Relaxed structures from a DFT study of these cases:
- Au (Fm-3m)
- pseudomorphic Au on bare ZrN(100)

They can include metastable forms and reference structures, such as a clean host or a free molecule. Learned potentials proposed many of the starting structures, and made any amorphous part.

Whole layers (AuN8Zr8), relaxed in r2SCAN+rVV10 with the first 4 atoms held:
17
Lattice="2.693 -1.7953 0 1.7953 2.693 0 0 0 38.1" pbc="T T F"
Zr 0 0 2
N 2.244 0.449 2
N 0 0 4.289
Zr 2.244 0.449 4.289
Zr 0 0 6.591
N 2.244 0.449 6.58
N 0 0 8.872
Zr 2.244 0.449 8.868
Zr 0 0 11.164
N 2.244 0.449 11.166
N 0 0 13.43
Zr 2.244 0.449 13.457
Zr 0 0 15.746
N 2.244 0.449 15.853
N 0 0 17.868
Zr 2.244 0.449 18.27
Au 0 0 20.444

Whole layers (AuN8Zr8), relaxed in r2SCAN+rVV10 with the first 4 atoms held:
17
Lattice="2.693 -1.7953 0 1.7953 2.693 0 0 0 38.1" pbc="T T F"
Zr 0 0 2
N 2.244 0.449 2
N 0 0 4.289
Zr 2.244 0.449 4.289
Zr 0 0 6.59
N 2.244 0.449 6.58
N 0 0 8.862
Zr 2.244 0.449 8.873
Zr 0 0 11.148
N 2.244 0.449 11.176
N 0 0 13.416
Zr 2.244 0.449 13.468
Zr 0 0 15.728
N 2.244 0.449 15.824
N 0 0 17.946
Zr 2.244 0.449 18.117
Au 2.244 0.449 20.778

Whole layers (AuN8Zr8), relaxed in r2SCAN+rVV10 with the first 4 atoms held:
17
Lattice="2.693 -1.7953 0 1.7953 2.693 0 0 0 38.1" pbc="T T F"
Zr 0 0 2
N 2.244 0.449 2
N 0 0 4.289
Zr 2.244 0.449 4.289
Zr 0 0 6.589
N 2.244 0.449 6.58
N 0 0 8.868
Zr 2.244 0.449 8.869
Zr 0 0 11.16
N 2.244 0.449 11.165
N 0 0 13.428
Zr 2.244 0.449 13.455
Zr 0 0 15.739
N 2.244 0.449 15.835
N 0 0 17.896
Zr 2.244 0.449 18.191
Au 1.347 -0.898 20.545

Whole layers (AuN8Zr8), relaxed in PBEsol with the first 4 atoms held:
17
Lattice="2.693 -1.7953 0 1.7953 2.693 0 0 0 38.1" pbc="T T F"
Zr 0 0 2
N 2.244 0.449 2
N 0 0 4.289
Zr 2.244 0.449 4.289
Zr 0 0 6.566
N 2.244 0.449 6.559
N 0 0 8.825
Zr 2.244 0.449 8.833
Zr 0 0 11.098
N 2.244 0.449 11.111
N 0 0 13.352
Zr 2.244 0.449 13.38
Zr 0 0 15.643
N 2.244 0.449 15.736
N 0 0 17.801
Zr 2.244 0.449 18.034
Au 1.347 -0.898 20.398

Whole layers (AuN8Zr8), relaxed in rev-vdW-DF2 with the first 4 atoms held:
17
Lattice="2.693 -1.7953 0 1.7953 2.693 0 0 0 38.1" pbc="T T F"
Zr 0 0 2
N 2.244 0.449 2
N 0 0 4.289
Zr 2.244 0.449 4.289
Zr 0 0 6.589
N 2.244 0.449 6.582
N 0 0 8.868
Zr 2.244 0.449 8.874
Zr 0 0 11.159
N 2.244 0.449 11.172
N 0 0 13.432
Zr 2.244 0.449 13.461
Zr 0 0 15.743
N 2.244 0.449 15.839
N 0 0 17.913
Zr 2.244 0.449 18.172
Au 1.347 -0.898 20.564

Whole layers (AuN8Zr8), relaxed in RPBE with the first 4 atoms held:
17
Lattice="2.693 -1.7953 0 1.7953 2.693 0 0 0 38.1" pbc="T T F"
Zr 0 0 2
N 2.244 0.449 2
N 0 0 4.289
Zr 2.244 0.449 4.289
Zr 0 0 6.623
N 2.244 0.449 6.616
N 0 0 8.927
Zr 2.244 0.449 8.935
Zr 0 0 11.247
N 2.244 0.449 11.264
N 0 0 13.545
Zr 2.244 0.449 13.583
Zr 0 0 15.893
N 2.244 0.449 15.99
N 0 0 18.088
Zr 2.244 0.449 18.354
Au 1.347 -0.898 20.816

Whole layers (Au2N8Zr8), relaxed in r2SCAN+rVV10 with the first 4 atoms held:
18
Lattice="2.693 -1.7953 0 1.7953 2.693 0 0 0 38.1" pbc="T T F"
Zr 0 0 2
N 2.244 0.449 2
N 0 0 4.289
Zr 2.244 0.449 4.289
Zr 0 0.001 6.587
N 2.244 0.449 6.583
N 0.001 0.001 8.859
Zr 2.245 0.45 8.877
Zr 0.001 0.002 11.149
N 2.245 0.45 11.176
N 0.001 0.002 13.423
Zr 2.246 0.451 13.461
Zr 0.002 0.003 15.738
N 2.246 0.451 15.821
N 0.002 0.003 17.928
Zr 2.247 0.453 18.125
Au 1.355 -0.886 20.633
Au 0.906 1.358 22.222

Whole layers (Au2N8Zr8), relaxed in PBEsol with the first 4 atoms held:
18
Lattice="2.693 -1.7953 0 1.7953 2.693 0 0 0 38.1" pbc="T T F"
Zr 0 0 2
N 2.244 0.449 2
N 0 0 4.289
Zr 2.244 0.449 4.289
Zr 0 0 6.564
N 2.244 0.449 6.56
N 0 0 8.823
Zr 2.244 0.449 8.834
Zr 0 0 11.096
N 2.244 0.449 11.105
N 0 0 13.353
Zr 2.244 0.449 13.366
Zr 0 0 15.6
N 2.244 0.449 15.716
N 0 0 17.813
Zr 2.244 0.449 17.926
Au 0 0 20.025
Au 2.244 0.449 21.519

Whole layers (Au2N8Zr8), relaxed in rev-vdW-DF2 with the first 4 atoms held:
18
Lattice="2.693 -1.7953 0 1.7953 2.693 0 0 0 38.1" pbc="T T F"
Zr 0 0 2
N 2.244 0.449 2
N 0 0 4.289
Zr 2.244 0.449 4.289
Zr 0 0 6.588
N 2.244 0.449 6.584
N 0 0 8.865
Zr 2.244 0.449 8.875
Zr 0 0 11.157
N 2.244 0.449 11.17
N 0 0 13.431
Zr 2.244 0.449 13.455
Zr 0 0 15.711
N 2.244 0.449 15.83
N 0 0 17.929
Zr 2.244 0.449 18.088
Au 0 0 20.279
Au 2.244 0.449 21.867

Whole layers (Au2N8Zr8), relaxed in RPBE with the first 4 atoms held:
18
Lattice="2.693 -1.7953 0 1.7953 2.693 0 0 0 38.1" pbc="T T F"
Zr 0 0 2
N 2.244 0.449 2
N 0 0 4.289
Zr 2.244 0.449 4.289
Zr 0 0 6.621
N 2.244 0.449 6.617
N 0 0 8.923
Zr 2.244 0.449 8.937
Zr 0 0 11.242
N 2.244 0.449 11.264
N 0 0 13.543
Zr 2.244 0.449 13.58
Zr 0 0 15.87
N 2.244 0.449 15.985
N 0 0 18.1
Zr 2.244 0.449 18.292
Au 0 0 20.638
Au 2.244 0.449 22.318

Whole layers (Au2N8Zr8), relaxed in r2SCAN+rVV10 with the first 4 atoms held:
18
Lattice="2.693 -1.7953 0 1.7953 2.693 0 0 0 38.1" pbc="T T F"
Zr 0 0 2
N 2.244 0.449 2
N 0 0 4.289
Zr 2.244 0.449 4.289
Zr 0 0 6.589
N 2.244 0.449 6.581
N 0 0 8.866
Zr 2.244 0.449 8.872
Zr 0 0 11.155
N 2.244 0.449 11.168
N 0 0 13.422
Zr 2.244 0.449 13.454
Zr 0 0 15.701
N 2.244 0.449 15.835
N 0 0 17.914
Zr 2.244 0.449 18.089
Au 0 0 20.243
Au 2.244 0.449 21.771

Whole layers (Au3N8Zr8), relaxed in r2SCAN+rVV10 with the first 4 atoms held:
19
Lattice="2.693 -1.7953 0 1.7953 2.693 0 0 0 38.1" pbc="T T F"
Zr 0 0 2
N 2.244 0.449 2
N 0 0 4.289
Zr 2.244 0.449 4.289
Zr 2.693 -1.795 6.592
N 2.244 0.449 6.58
N 2.692 -1.795 8.867
Zr 2.244 0.449 8.871
Zr 2.692 -1.795 11.155
N 2.243 0.449 11.169
N 2.692 -1.795 13.421
Zr 2.243 0.449 13.456
Zr 2.691 -1.795 15.703
N 2.243 0.45 15.836
N 2.691 -1.795 17.912
Zr 2.242 0.45 18.101
Au 4.483 0.9 20.252
Au 2.24 0.451 21.884
Au 4.484 0.9 23.488

Whole layers (Au3N8Zr8), relaxed in PBEsol with the first 4 atoms held:
19
Lattice="2.693 -1.7953 0 1.7953 2.693 0 0 0 38.1" pbc="T T F"
Zr 0 0 2
N 2.244 0.449 2
N 0 0 4.289
Zr 2.244 0.449 4.289
Zr 0 0 6.567
N 2.244 0.449 6.56
N 0 0 8.824
Zr 2.244 0.449 8.835
Zr 0 0 11.097
N 2.244 0.449 11.109
N 0 0 13.355
Zr 2.244 0.449 13.372
Zr 0 0 15.612
N 2.244 0.449 15.724
N 0 0 17.816
Zr 2.244 0.449 17.958
Au 0 0 20.077
Au 2.244 0.449 21.696
Au 0 0 23.262

Whole layers (Au3N8Zr8), relaxed in rev-vdW-DF2 with the first 4 atoms held:
19
Lattice="2.693 -1.7953 0 1.7953 2.693 0 0 0 38.1" pbc="T T F"
Zr 0 0 2
N 2.244 0.449 2
N 0 0 4.289
Zr 2.244 0.449 4.289
Zr 0 0 6.59
N 2.244 0.449 6.583
N 0 0 8.865
Zr 2.244 0.449 8.876
N 2.244 0.448 11.171
Zr 1.795 2.693 11.156
N 1.795 2.692 13.43
Zr 2.244 0.448 13.455
Zr 1.795 2.692 15.709
N 2.244 0.448 15.829
N 1.795 2.692 17.926
Zr 2.244 0.448 18.088
Au 1.795 2.692 20.266
Au 2.243 0.448 21.941
Au 1.795 2.692 23.59

Whole layers (Au3N8Zr8), relaxed in RPBE with the first 4 atoms held:
19
Lattice="2.693 -1.7953 0 1.7953 2.693 0 0 0 38.1" pbc="T T F"
Zr 0 0 2
N 2.244 0.449 2
N 0 0 4.289
Zr 2.244 0.449 4.289
Zr 0 0 6.624
N 2.244 0.449 6.617
N 0 0 8.924
Zr 2.244 0.449 8.938
Zr 0 0 11.241
N 2.244 0.449 11.267
N 0 0 13.543
Zr 2.244 0.449 13.579
Zr 0 0 15.859
N 2.244 0.449 15.981
N 0 0 18.107
Zr 2.244 0.449 18.26
Au 1.795 2.693 20.562
Au 2.244 0.449 22.316
Au 0 0 24.04
